Relaxed structures: C2/c Nb2O5(100) on P42/mnm SnO2(101)

1 cell of Nb2O5(100) on 1 of SnO2(101), with [010] along [010]; the film is strained by +3.4% and −2.4% in the plane and −0.4% along its normal. The learned potential PET-MAD placed the film on the substrate, for up to three pairs of terminations. DFT then relaxed up to 6 Å on each side of the interface, with the rest of the substrate held and the rest of the film rigid, and the same atoms of each slab alone.

The strained slab of C2/c Nb2O5(100) alone (12 Nb and 30 O atoms), relaxed in r2SCAN+rVV10:
42
Lattice="4.7519 0 0 0 5.7317 0 0 0 30.72" pbc="T T F"
O 1.048 0.138 6.609
O 1.33 3.004 6.61
Nb 2.236 1.302 7.421
Nb 0.142 4.168 7.421
O 3.641 2.797 7.515
O 3.49 5.663 7.514
O 1.626 1.42 9.208
O 0.753 4.286 9.208
O 3.8 0.435 10.522
O 3.33 3.302 10.521
Nb 2.349 1.846 10.925
Nb 0.029 4.712 10.926
O 0.874 2.785 11.759
O 1.504 5.652 11.759
O 3.242 1.659 12.816
O 3.891 4.523 12.818
Nb 4.718 2.579 13.649
Nb 2.413 5.446 13.648
O 0.945 1.131 14.044
O 1.437 3.995 14.041
O 3.117 0.207 15.362
O 4.015 3.076 15.362
O 1.434 2.157 16.68
O 0.946 5.024 16.682
Nb 2.415 0.711 17.073
Nb 4.716 3.577 17.073
O 3.891 1.638 17.906
O 3.24 4.5 17.905
O 1.515 0.505 18.961
O 0.866 3.373 18.959
Nb 0.028 1.431 19.786
Nb 2.353 4.296 19.785
O 3.321 2.843 20.199
O 3.811 5.709 20.194
O 0.736 1.863 21.517
O 1.638 4.728 21.513
O 3.483 0.487 23.237
O 3.632 3.35 23.233
Nb 0.139 1.98 23.299
Nb 2.229 4.845 23.296
O 1.045 0.291 24.113
O 1.318 3.158 24.12
